Relaxed structures: Fd-3m Ca2Nb2O7(110) on I-42d CuGaS2(110)

1 cell of Ca2Nb2O7(110) on 2 of CuGaS2(110), with [1-10] along [1-10]; the film is strained by +1.9% and +0.4% in the plane and −0.5% along its normal. The learned potential PET-MAD placed the film on the substrate, for up to three pairs of terminations. DFT then relaxed up to 6 Å on each side of the interface, with the rest of the substrate held and the rest of the film rigid, and the same atoms of each slab alone.

The strained slab of Fd-3m Ca2Nb2O7(110) alone (20 Ca, 20 Nb and 70 O atoms), relaxed in r2SCAN+rVV10:
110
Lattice="4.3727 6.0972 0 -8.5019 6.0972 0 0 0 33.6" pbc="T T F"
O -7.386 5.863 7.239
O -5.623 8.283 7.197
Nb -5.76 6.538 7.7
Ca -3.429 9.433 7.765
O -5.225 4.464 7.959
O -3.599 6.757 7.972
O -1.717 8.274 9.212
Ca -0.319 0.336 9.392
Ca 1.852 3.402 9.441
O 1.617 5.883 9.429
Nb -4.707 3.577 9.526
O -2.973 4.561 9.52
Nb -2.611 6.476 9.532
O -6.146 6.843 9.507
O -4.396 10.171 9.481
O -0.083 2.468 9.648
O -1.022 6.02 10.631
O 0.658 8.344 10.607
O -5.493 4.49 10.905
O -3.72 6.955 10.917
Nb 0.856 6.429 10.973
Ca -1.417 3.388 11.1
Nb -5.75 6.569 11.421
Ca -3.526 9.54 11.43
O 1.03 4.518 11.675
O -7.545 6.034 11.696
O 2.722 6.889 11.679
O -5.847 8.41 11.713
O 0.147 2.288 13.124
Nb 1.622 3.453 13.113
O -2.443 4.181 13.05
O -5.062 6.03 13.099
Ca -2.238 6.447 13.132
Nb 3.886 6.383 13.063
O 0.284 6.848 13.081
O -2.349 8.725 13.131
O -5.012 10.621 13.103
Ca -4.559 3.35 13.166
O 1.003 4.562 14.502
O -7.573 6.092 14.495
O 2.681 6.889 14.494
O -5.883 8.419 14.491
Ca -1.433 3.408 14.914
Nb -5.752 6.546 14.927
Ca -3.524 9.5 14.905
Nb 0.84 6.538 14.964
O -5.439 4.56 15.332
O -1.116 6.088 15.339
O -3.77 6.887 15.334
O 0.552 8.415 15.346
Ca -0.373 0.384 16.746
O -0.341 2.657 16.748
O -2.951 4.527 16.741
Nb -2.491 6.346 16.662
Nb -0.426 9.52 16.74
O -4.559 10.298 16.747
Ca 1.79 3.459 16.763
O 1.362 6.063 16.759
O -6.247 6.887 16.759
O -1.954 8.427 16.751
O -5.434 4.562 18.164
O -1.135 6.092 18.157
O -3.756 6.889 18.155
O 0.554 8.419 18.152
Ca -1.459 3.403 18.567
Nb -5.597 6.538 18.626
Nb 0.685 6.546 18.589
Ca -3.497 9.505 18.576
O 0.998 4.56 18.994
O -7.553 6.088 19.001
O 2.667 6.887 18.995
O -5.885 8.415 19.008
Nb 3.946 6.346 20.323
O 0.11 2.329 20.412
Nb 1.639 3.422 20.402
Ca -4.647 3.459 20.425
O -2.495 4.201 20.409
O -5.075 6.063 20.42
Ca -2.437 6.481 20.408
O 0.19 6.887 20.421
O -2.406 8.754 20.41
O -5.016 10.624 20.403
O 1.055 4.527 21.83
O -7.545 6.036 21.823
O 2.74 6.853 21.815
O -5.83 8.424 21.82
Ca -3.562 9.564 22.111
Nb -5.794 6.587 22.151
Ca -1.396 3.381 22.338
Nb 0.938 6.439 22.514
O -5.487 4.508 22.592
O -3.725 6.939 22.581
O -0.992 6.042 22.893
O 0.675 8.356 22.881
O -0.073 2.488 23.851
Nb -2.583 6.442 23.945
Nb -4.707 3.564 23.971
O -2.947 4.549 23.962
O -6.154 6.833 24.035
Ca -0.364 0.35 24.051
Ca 1.837 3.464 24.106
O 1.623 5.9 24.1
O -4.419 10.21 24.06
O -1.735 8.311 24.266
O -3.55 6.75 25.541
O -5.152 4.453 25.553
Ca -3.416 9.421 25.747
Nb -5.691 6.529 25.84
O -5.581 8.285 26.327
O -7.278 5.822 26.367
